Relaxed crystal structures

Na2MnCr2Se6 (C2/m), relaxed in r2SCAN:
{"group": "C2/m", "cell": {"a": 6.388, "b": 11.049, "c": 7.239, "beta": 106.99}, "sites": [["Na", "4g", 0, 0.1655, 0], ["Mn", "2c", 0, 0, 0.5], ["Cr", "4h", 0, 0.3323, 0.5], ["Se", "4i", 0.2633, 0, 0.3012], ["Se", "8j", 0.2308, 0.1645, 0.6986]]}

Sr2CrMn2As2O2 (I4/mmm), relaxed in r2SCAN:
{"group": "I4/mmm", "cell": {"a": 4.067, "c": 19.183}, "sites": [["Sr", "4e", 0, 0, 0.4138], ["Cr", "2a", 0, 0, 0], ["Mn", "4d", 0, 0.5, 0.25], ["As", "4e", 0, 0, 0.1707], ["O", "4c", 0, 0.5, 0]]}

Sr2CrMn2P2O2 (I4/mmm), relaxed in r2SCAN:
{"group": "I4/mmm", "cell": {"a": 4.018, "c": 18.638}, "sites": [["Sr", "4e", 0, 0, 0.4108], ["Cr", "2a", 0, 0, 0], ["Mn", "4d", 0, 0.5, 0.25], ["P", "4e", 0, 0, 0.1754], ["O", "4c", 0, 0.5, 0]]}

Ca2CrMn2P2O2 (I4/mmm), relaxed in r2SCAN:
{"group": "I4/mmm", "cell": {"a": 3.932, "c": 17.298}, "sites": [["Ca", "4e", 0, 0, 0.4118], ["Cr", "2a", 0, 0, 0], ["Mn", "4d", 0, 0.5, 0.25], ["P", "4e", 0, 0, 0.1682], ["O", "4c", 0, 0.5, 0]]}

Ba2CrMn2P2O2 (I4/mmm), relaxed in r2SCAN:
{"group": "I4/mmm", "cell": {"a": 4.068, "c": 20.149}, "sites": [["Ba", "4e", 0, 0, 0.4083], ["Cr", "2a", 0, 0, 0], ["Mn", "4d", 0, 0.5, 0.25], ["P", "4e", 0, 0, 0.1822], ["O", "4c", 0, 0.5, 0]]}

Ba2CrMn3P4 (P42/mcm), relaxed in r2SCAN:
{"group": "P4_2/mcm", "cell": {"a": 5.702, "c": 12.952}, "sites": [["Ba", "4i", 0.249, 0.249, 0], ["Cr", "2b", 0, 0, 0.25], ["Mn", "2d", 0.5, 0.5, 0.25], ["Mn", "4e", 0, 0.5, 0.25], ["P", "8o", 0.2506, 0.2506, 0.3542]]}

K3CrMn2P3 (Cmme), relaxed in r2SCAN:
{"group": "Cmme", "cell": {"a": 18.095, "b": 6.035, "c": 7.508}, "sites": [["K", "4g", 0, 0.25, 0.6455], ["K", "8n", 0.3331, 0.25, 0.6489], ["Cr", "4a", 0.25, 0, 0], ["Mn", "8h", 0.0815, 0, 0], ["P", "4g", 0, 0.25, 0.1798], ["P", "8n", 0.3342, 0.25, 0.1622]]}

Sr2MnCrAsO3 (P4/nmm), relaxed in r2SCAN:
{"group": "P4/nmm", "origin": 2, "cell": {"a": 3.959, "c": 16.023}, "sites": [["Sr", "2c", 0.75, 0.75, 0.2008], ["Sr", "2c", 0.75, 0.75, 0.4158], ["Cr", "2c", 0.25, 0.25, 0.3157], ["Mn", "2a", 0.75, 0.25, 0], ["As", "2c", 0.25, 0.25, 0.0969], ["O", "4f", 0.75, 0.25, 0.2993], ["O", "2c", 0.25, 0.25, 0.4323]]}

Ba2CrMn2P2O2 (I-4m2), relaxed in r2SCAN:
{"group": "I-4m2", "cell": {"a": 4.082, "c": 19.808}, "sites": [["Ba", "4e", 0, 0, 0.4058], ["Mn", "2a", 0, 0, 0], ["Mn", "2c", 0, 0.5, 0.25], ["Cr", "2d", 0, 0.5, 0.75], ["P", "4e", 0, 0, 0.1804], ["O", "4f", 0, 0.5, 0.0002]]}

Ba2CrMn2P2O2 (P4/mmm), relaxed in r2SCAN:
{"group": "P4/mmm", "cell": {"a": 4.051, "c": 20.374}, "sites": [["Ba", "1a", 0, 0, 0], ["Ba", "1d", 0.5, 0.5, 0.5], ["Ba", "2g", 0, 0, 0.1832], ["Cr", "2h", 0.5, 0.5, 0.0921], ["Mn", "4i", 0, 0.5, 0.3399], ["P", "2g", 0, 0, 0.4066], ["P", "2h", 0.5, 0.5, 0.2726], ["O", "4i", 0, 0.5, 0.0945]]}
